Relaxed point defects in In2SnO5 (Pnma)

Each is one defect in a periodic cell, named by the atoms that it adds and removes. Nearby atoms may have rearranged, and its site needn't be the most stable one. Unless it was free, the lattice is the bulk crystal's, which may come from another functional.

One interstitial Ni atom (In32NiO80Sn16, charge +1, atomic moments summing to 1 μB), loosely relaxed in r2SCAN:
129
Lattice="7.2391 -7.3507 0 7.2391 7.3507 0 0 0 15.1287" pbc="T T T"
O 1.049 -1.011 0.049
O 8.181 -0.88 0.043
O 6.249 1.208 0.042
O 8.22 -4.714 0.118
O 8.36 2.915 0.088
O 4.58 -0.924 0.412
O 11.552 2.73 0.454
O 11.378 -0.922 0.562
Sn 4.58 -2.778 1.038
Sn 4.528 0.914 1.059
Sn 11.774 0.909 1.063
Sn 11.606 -2.768 1.19
In 7.899 -2.71 1.225
In 8.078 1.036 1.244
O 3.719 2.721 1.243
In 7.879 -6.569 1.355
In 7.792 4.558 1.396
O 2.713 0.402 2.098
O 2.911 -2.834 2.248
O 9.838 -2.354 2.298
O 10.109 1.069 2.278
O 6.001 -2.804 2.492
O 13.129 0.903 2.538
O 7.794 -0.526 2.744
O 7.811 2.754 2.748
O 5.657 4.592 2.704
O 8.066 -4.823 2.838
O 7.844 6.254 2.767
O 5.237 1.028 2.928
In 2.994 1.996 3.442
In 2.548 -1.174 3.626
In 9.742 -0.609 3.635
In 9.765 2.796 3.622
Ni 8.868 -3.364 3.682
In 6.227 -4.636 3.884
In 6.149 -0.862 3.912
In 13.409 -0.932 3.962
In 6.122 2.793 4.005
O 11.564 2.774 4.726
O 4.312 -1.156 4.764
O 11.53 -0.713 4.756
O 9.331 4.489 4.924
O 2.335 0.626 4.966
O 9.382 1.077 4.97
O 4.206 2.784 4.962
O 9.47 -2.281 5.073
O 6.522 -6.412 5.201
O 6.555 -2.779 5.168
O 6.38 0.936 5.305
O 6.364 4.611 5.314
In 4.347 -2.802 6.163
In 11.484 -2.689 6.191
In 11.564 0.96 6.16
In 4.367 0.921 6.31
Sn 0.949 0.913 6.41
Sn 8.11 -2.703 6.513
Sn 8.095 0.947 6.494
Sn 8.106 4.587 6.497
O 7.908 -4.588 6.924
O 7.78 6.438 6.926
O 7.715 -0.873 7.01
O 7.724 2.765 7
O 4.687 -4.608 7.404
O 4.661 -0.938 7.444
O 11.905 -0.908 7.447
O 4.635 2.84 7.569
O 9.798 -2.706 7.718
O 2.609 0.916 7.685
O 9.823 0.93 7.674
O 9.848 4.573 7.65
O 6.724 -6.419 8.126
O 6.667 -2.764 8.153
O 6.591 0.947 8.21
O 6.793 4.617 8.29
Sn 6.372 -4.605 8.653
Sn 6.349 -0.911 8.686
Sn 6.349 2.787 8.737
Sn 6.368 6.458 8.657
In 2.962 -0.919 8.942
In 10.184 2.746 8.941
In 10.192 -0.901 8.964
In 2.923 2.782 8.957
O 8.05 -4.586 9.868
O 8.033 -0.907 9.888
O 8.071 2.734 9.906
O 8.081 6.466 9.865
O 5.01 -4.613 10.121
O 5.006 -0.909 10.166
O 12.293 -0.921 10.175
O 2.951 -2.764 10.314
O 10.206 -2.761 10.346
O 10.182 0.891 10.338
O 2.985 0.977 10.337
O 5.115 2.78 10.309
In 8.299 -2.744 11.17
In 1.077 0.917 11.16
In 8.298 0.911 11.225
In 8.299 4.606 11.162
In 4.677 -2.76 11.44
In 4.696 0.949 11.517
In 11.925 0.891 11.452
In 4.676 4.594 11.524
O 6.58 -6.46 12.301
O 6.554 -2.768 12.274
O 6.583 0.907 12.445
O 6.596 4.63 12.378
O 8.617 -4.603 12.502
O 8.679 -0.959 12.494
O 1.457 -0.899 12.485
O 8.651 2.779 12.516
O 11.671 2.691 12.747
O 4.439 -0.894 12.752
O 11.653 -0.942 12.828
O 4.404 2.81 12.913
In 6.537 -4.66 13.684
In 6.509 -0.965 13.71
In 6.612 2.818 13.729
In 6.564 6.401 13.714
Sn 9.883 -4.62 14.024
Sn 2.771 -0.913 13.983
Sn 9.969 -0.94 14.023
Sn 10.028 2.781 13.98
O 3.243 -2.73 14.438
O 3.212 0.932 14.502
O 10.187 -2.807 14.649
O 10.117 0.926 14.585
O 6.274 -2.849 14.888
O 13.439 0.813 14.943
O 6.064 4.51 15.082

One interstitial Ni atom (In32NiO80Sn16, charge +3, atomic moments summing to 0.9 μB), relaxed in r2SCAN:
129
Lattice="7.2391 -7.3507 0 7.2391 7.3507 0 0 0 15.1287" pbc="T T T"
O 8.255 -4.608 0.083
O 1.051 -0.922 0.115
O 8.243 -0.916 0.08
O 8.257 2.77 0.083
O 4.251 -0.919 0.506
O 3.961 2.743 0.801
O 11.211 2.77 0.792
O 11.31 -0.918 0.982
Sn 11.848 0.977 1.03
Sn 4.603 4.535 1.032
Sn 4.483 -2.738 1.101
Sn 4.481 0.901 1.102
In 7.756 -2.892 1.34
In 7.754 1.056 1.34
In 7.951 -6.475 1.383
In 7.946 4.634 1.384
Ni 9.748 -0.913 1.917
O 9.924 -2.675 2.131
O 9.929 0.849 2.131
O 2.818 -2.672 2.338
O 2.818 0.829 2.341
O 5.893 -2.681 2.564
O 5.891 0.845 2.564
O 13.039 0.945 2.619
O 5.797 4.567 2.618
O 7.922 -4.647 2.754
O 8.089 -0.913 2.797
O 7.92 2.808 2.755
O 7.864 6.43 2.785
In 9.794 -4.732 3.668
In 2.529 -0.922 3.684
In 9.795 2.888 3.664
In 6.205 -4.606 3.95
In 13.354 -0.919 3.916
In 6.199 2.768 3.947
In 6.229 -0.918 4.001
In 9.554 -0.925 4.392
O 4.304 -0.919 4.807
O 4.307 2.698 4.763
O 11.548 2.814 4.759
O 11.514 -0.924 4.908
O 9.474 -3.005 4.952
O 2.177 0.873 4.988
O 9.484 1.16 4.956
O 9.42 4.634 4.986
O 6.434 -2.798 5.228
O 6.437 0.961 5.227
O 6.422 -6.449 5.261
O 6.424 4.609 5.256
O 8.153 -0.92 5.999
In 4.283 -2.739 6.169
In 4.281 0.897 6.171
In 11.607 0.97 6.244
In 11.619 -2.807 6.254
Sn 8.096 -6.453 6.501
Sn 8.132 -2.814 6.468
Sn 8.132 0.975 6.468
Sn 8.096 4.611 6.496
O 7.724 -4.62 6.974
O 7.729 2.781 6.979
O 7.788 6.429 7.05
O 4.67 -4.534 7.451
O 4.632 -0.922 7.488
O 11.896 -0.911 7.494
O 4.667 2.688 7.452
O 9.819 -2.738 7.673
O 2.566 0.929 7.697
O 9.814 0.901 7.677
O 9.805 4.579 7.696
O 6.782 -2.632 8.074
O 6.779 0.794 8.072
O 6.635 -6.413 8.226
O 6.6 4.572 8.2
Sn 6.375 -4.529 8.653
Sn 6.373 2.69 8.654
Sn 6.351 6.43 8.709
Sn 6.238 -0.919 8.808
In 2.879 -0.922 8.951
In 10.242 -0.918 8.978
In 2.962 2.745 8.964
In 10.201 2.766 8.963
O 8.032 -0.918 9.836
O 8.05 -4.546 9.857
O 8.047 2.713 9.857
O 8.049 6.422 9.898
O 5.055 -4.537 10.166
O 4.941 -0.92 10.25
O 12.276 -0.919 10.221
O 5.053 2.698 10.167
O 2.944 -2.777 10.347
O 10.213 -2.762 10.328
O 2.942 0.935 10.346
O 10.213 0.926 10.329
In 8.298 -2.757 11.156
In 1.059 0.935 11.164
In 8.299 0.92 11.157
In 8.302 4.573 11.17
In 4.644 -2.781 11.538
In 4.642 0.942 11.537
In 11.935 0.93 11.48
In 4.694 4.583 11.481
O 6.593 -6.411 12.324
O 6.571 -2.735 12.323
O 6.571 0.897 12.323
O 6.591 4.57 12.326
O 8.634 -0.919 12.438
O 8.666 -4.553 12.51
O 1.403 -0.92 12.516
O 8.668 2.714 12.51
O 4.422 -0.918 12.814
O 11.706 -0.92 12.832
O 11.68 2.735 12.839
O 4.437 2.775 12.84
In 6.609 -4.589 13.646
In 6.608 2.75 13.647
In 6.502 -0.918 13.713
In 6.642 6.43 13.651
Sn 9.937 -0.919 13.895
Sn 9.972 -4.566 14.032
Sn 2.744 -0.92 14.009
Sn 9.976 2.727 14.032
O 3.06 -2.771 14.511
O 10.42 -2.705 14.505
O 3.054 0.932 14.516
O 10.424 0.866 14.503
O 6.147 -2.835 14.964
O 13.471 0.89 14.973
O 6.144 1.001 14.965
O 6.227 4.619 14.974
